Relaxed structures from a DFT study of RuOF adsorbed on Ru(0001) precovered with 23.6 B per nm²

They can include metastable forms and reference structures, such as a clean host or a free molecule. Learned potentials proposed many of the starting structures, and made any amorphous part.

A slab (B24FORu65), relaxed in rev-vdW-DF2 with the first 32 atoms held:
91
Lattice="10.8425 0 0 -5.4212 9.3898 0 0 0 25" pbc="T T F"
Ru 0 1.565 6
Ru 2.711 1.565 6
Ru 5.421 1.565 6
Ru 8.132 1.565 6
Ru -1.355 3.912 6
Ru 1.355 3.912 6
Ru 4.066 3.912 6
Ru 6.777 3.912 6
Ru -2.711 6.26 6
Ru 0 6.26 6
Ru 2.711 6.26 6
Ru 5.421 6.26 6
Ru -4.066 8.607 6
Ru -1.355 8.607 6
Ru 1.355 8.607 6
Ru 4.066 8.607 6
Ru 1.355 0.783 8.138
Ru 4.066 0.783 8.138
Ru 6.777 0.783 8.138
Ru 9.487 0.783 8.138
Ru 0 3.13 8.138
Ru 2.711 3.13 8.138
Ru 5.421 3.13 8.138
Ru 8.132 3.13 8.138
Ru -1.355 5.477 8.138
Ru 1.355 5.477 8.138
Ru 4.066 5.477 8.138
Ru 6.777 5.477 8.138
Ru -2.711 7.825 8.138
Ru 0 7.825 8.138
Ru 2.711 7.825 8.138
Ru 5.421 7.825 8.138
Ru 2.687 1.556 10.24
Ru 5.378 1.602 10.218
Ru 8.118 1.58 10.194
Ru -1.35 3.884 10.242
Ru 6.804 3.9 10.233
Ru 5.435 6.25 10.241
Ru 2.7 6.282 10.237
Ru 0.039 1.567 10.26
Ru 1.399 3.924 10.275
Ru 4.057 3.932 10.289
Ru -2.703 6.257 10.273
Ru -0.002 6.274 10.257
Ru -4.009 8.629 10.27
Ru -1.364 8.582 10.274
Ru 1.385 8.569 10.264
Ru 4.051 8.591 10.26
Ru 6.702 0.76 12.242
Ru 9.493 0.754 12.332
Ru 0.08 3.133 12.342
Ru 5.412 7.798 12.281
Ru 4.053 0.784 12.363
Ru 5.391 3.132 12.385
Ru -1.351 5.462 12.393
Ru 1.384 5.536 12.405
Ru 4.052 5.572 12.447
Ru 8.11 3.087 12.504
Ru 6.736 5.462 12.455
Ru 0.021 7.834 12.51
Ru 1.253 0.796 12.624
Ru 2.722 3.196 12.61
Ru -2.738 7.727 12.588
Ru 2.708 7.912 12.664
B 8.015 1.423 13.654
B -1.18 3.719 13.832
B 2.708 1.594 13.944
B 6.614 3.945 14.043
B 10.607 0.135 14.059
B 2.662 6.131 14.134
B -1.129 6.848 14.092
B -4.238 8.427 14.095
B -1.293 8.516 14.129
B 7.122 0.03 14.232
B 5.528 0.104 14.169
B 4.172 2.428 14.179
B 3.599 4.41 14.235
B 1.903 4.491 14.224
B 5.311 5.338 14.194
B 8.76 0.075 14.343
B 0.278 4.43 14.288
B 8.185 4.366 14.287
B -2.85 9.32 14.253
B 6.676 6.624 14.375
B -2.639 6.097 14.458
B 5.112 3.69 14.646
B 4.007 0.751 14.669
B -1.217 5.214 14.682
Ru 4.886 7.36 14.819
O 9.854 0.1 15.285
F 2.742 6.698 15.44

A slab (B24FORu65), relaxed in rev-vdW-DF2 with the first 32 atoms held:
91
Lattice="10.8425 0 0 -5.4212 9.3898 0 0 0 25" pbc="T T F"
Ru 0 1.565 6
Ru 2.711 1.565 6
Ru 5.421 1.565 6
Ru 8.132 1.565 6
Ru -1.355 3.912 6
Ru 1.355 3.912 6
Ru 4.066 3.912 6
Ru 6.777 3.912 6
Ru -2.711 6.26 6
Ru 0 6.26 6
Ru 2.711 6.26 6
Ru 5.421 6.26 6
Ru -4.066 8.607 6
Ru -1.355 8.607 6
Ru 1.355 8.607 6
Ru 4.066 8.607 6
Ru 1.355 0.783 8.138
Ru 4.066 0.783 8.138
Ru 6.777 0.783 8.138
Ru 9.487 0.783 8.138
Ru 0 3.13 8.138
Ru 2.711 3.13 8.138
Ru 5.421 3.13 8.138
Ru 8.132 3.13 8.138
Ru -1.355 5.477 8.138
Ru 1.355 5.477 8.138
Ru 4.066 5.477 8.138
Ru 6.777 5.477 8.138
Ru -2.711 7.825 8.138
Ru 0 7.825 8.138
Ru 2.711 7.825 8.138
Ru 5.421 7.825 8.138
Ru -0.007 1.571 10.241
Ru 2.697 1.573 10.234
Ru 8.135 1.554 10.229
Ru -1.344 3.883 10.234
Ru -2.711 6.27 10.231
Ru -0.008 6.311 10.238
Ru 2.715 6.291 10.217
Ru 5.43 6.252 10.219
Ru 5.409 1.581 10.291
Ru 1.381 3.916 10.266
Ru 4.05 3.901 10.306
Ru 6.786 3.881 10.251
Ru -4.041 8.596 10.267
Ru -1.341 8.598 10.261
Ru 1.383 8.588 10.298
Ru 4.047 8.61 10.263
Ru 1.314 0.78 12.33
Ru -1.333 5.526 12.322
Ru 1.346 5.491 12.311
Ru 4.041 0.807 12.379
Ru 6.75 0.828 12.415
Ru 9.528 0.782 12.421
Ru 0.008 3.148 12.361
Ru 5.392 3.155 12.422
Ru 6.807 5.446 12.357
Ru 4.125 5.452 12.389
Ru 5.497 7.777 12.373
Ru 8.122 3.154 12.454
Ru -2.763 7.834 12.55
Ru 0.043 7.859 12.646
Ru 2.651 3.239 12.666
Ru 2.811 7.812 12.673
B 8.148 1.616 13.822
B 2.692 6.057 13.793
B 2.494 1.546 13.897
B -1.329 3.841 13.869
B -2.89 6.221 14.03
B 1.491 8.63 14.03
B 4.643 8.704 13.959
B 5.404 0.254 14.131
B 3.992 2.349 14.122
B -1.271 6.908 14.088
B -1.436 8.579 14.104
B 0.133 4.55 14.246
B 5.226 5.01 14.219
B 6.146 6.422 14.213
B 7.921 4.447 14.297
B 3.485 4.51 14.322
B 1.762 4.691 14.284
B -4.399 8.106 14.336
B -3.19 9.282 14.296
B 3.175 9.279 14.367
B -1.455 5.353 14.626
B 3.768 0.724 14.69
B 4.883 3.496 14.914
B 6.535 4.053 15.117
Ru 7.039 0.824 15.294
O 5.901 3.176 15.939
F 7.431 0.896 17.14

A slab (B24FORu65), relaxed in rev-vdW-DF2 with the first 32 atoms held:
91
Lattice="10.8425 0 0 -5.4212 9.3898 0 0 0 25" pbc="T T F"
Ru 0 1.565 6
Ru 2.711 1.565 6
Ru 5.421 1.565 6
Ru 8.132 1.565 6
Ru -1.355 3.912 6
Ru 1.355 3.912 6
Ru 4.066 3.912 6
Ru 6.777 3.912 6
Ru -2.711 6.26 6
Ru 0 6.26 6
Ru 2.711 6.26 6
Ru 5.421 6.26 6
Ru -4.066 8.607 6
Ru -1.355 8.607 6
Ru 1.355 8.607 6
Ru 4.066 8.607 6
Ru 1.355 0.783 8.138
Ru 4.066 0.783 8.138
Ru 6.777 0.783 8.138
Ru 9.487 0.783 8.138
Ru 0 3.13 8.138
Ru 2.711 3.13 8.138
Ru 5.421 3.13 8.138
Ru 8.132 3.13 8.138
Ru -1.355 5.477 8.138
Ru 1.355 5.477 8.138
Ru 4.066 5.477 8.138
Ru 6.777 5.477 8.138
Ru -2.711 7.825 8.138
Ru 0 7.825 8.138
Ru 2.711 7.825 8.138
Ru 5.421 7.825 8.138
Ru 2.692 1.567 10.235
Ru 5.388 1.589 10.216
Ru 8.107 1.584 10.192
Ru -1.355 3.881 10.236
Ru 6.806 3.92 10.247
Ru 0.004 6.279 10.239
Ru 2.707 6.287 10.226
Ru 0.037 1.584 10.258
Ru 1.396 3.913 10.294
Ru 4.046 3.911 10.268
Ru -2.726 6.253 10.254
Ru 5.455 6.267 10.26
Ru -4.032 8.612 10.294
Ru -1.364 8.583 10.271
Ru 1.389 8.569 10.267
Ru 4.053 8.591 10.27
Ru 6.725 0.75 12.263
Ru 9.471 0.798 12.297
Ru 5.386 3.115 12.349
Ru -1.363 5.48 12.348
Ru 4.052 0.789 12.357
Ru 0.055 3.144 12.371
Ru 1.365 5.499 12.37
Ru 4.098 5.482 12.352
Ru 5.406 7.801 12.379
Ru -2.722 7.764 12.519
Ru 0.022 7.833 12.471
Ru 1.264 0.785 12.57
Ru 8.093 3.075 12.56
Ru 6.705 5.498 12.603
Ru 2.705 3.22 12.689
Ru 2.735 7.89 12.798
B 8.038 1.41 13.727
B 10.538 0.104 13.912
B 2.672 1.56 13.948
B -1.214 3.802 13.851
B 2.773 6.087 13.872
B 6.566 3.854 14.012
B -1.163 6.861 14.044
B -1.305 8.515 14.064
B 5.539 0.076 14.185
B 4.163 2.292 14.179
B 3.595 4.5 14.248
B 8.1 4.506 14.173
B -2.882 9.282 14.234
B 7.146 0.027 14.264
B 8.838 0.038 14.291
B 0.241 4.506 14.305
B 1.87 4.664 14.313
B 5.281 5.152 14.343
B -2.767 6.241 14.345
B -4.338 8.52 14.262
B 5.067 3.516 14.62
B 3.971 0.679 14.681
B -1.314 5.301 14.657
B 6.568 6.792 14.768
Ru 4.583 7.905 15.014
O 5.585 6.025 15.451
F 3.441 7.645 16.533
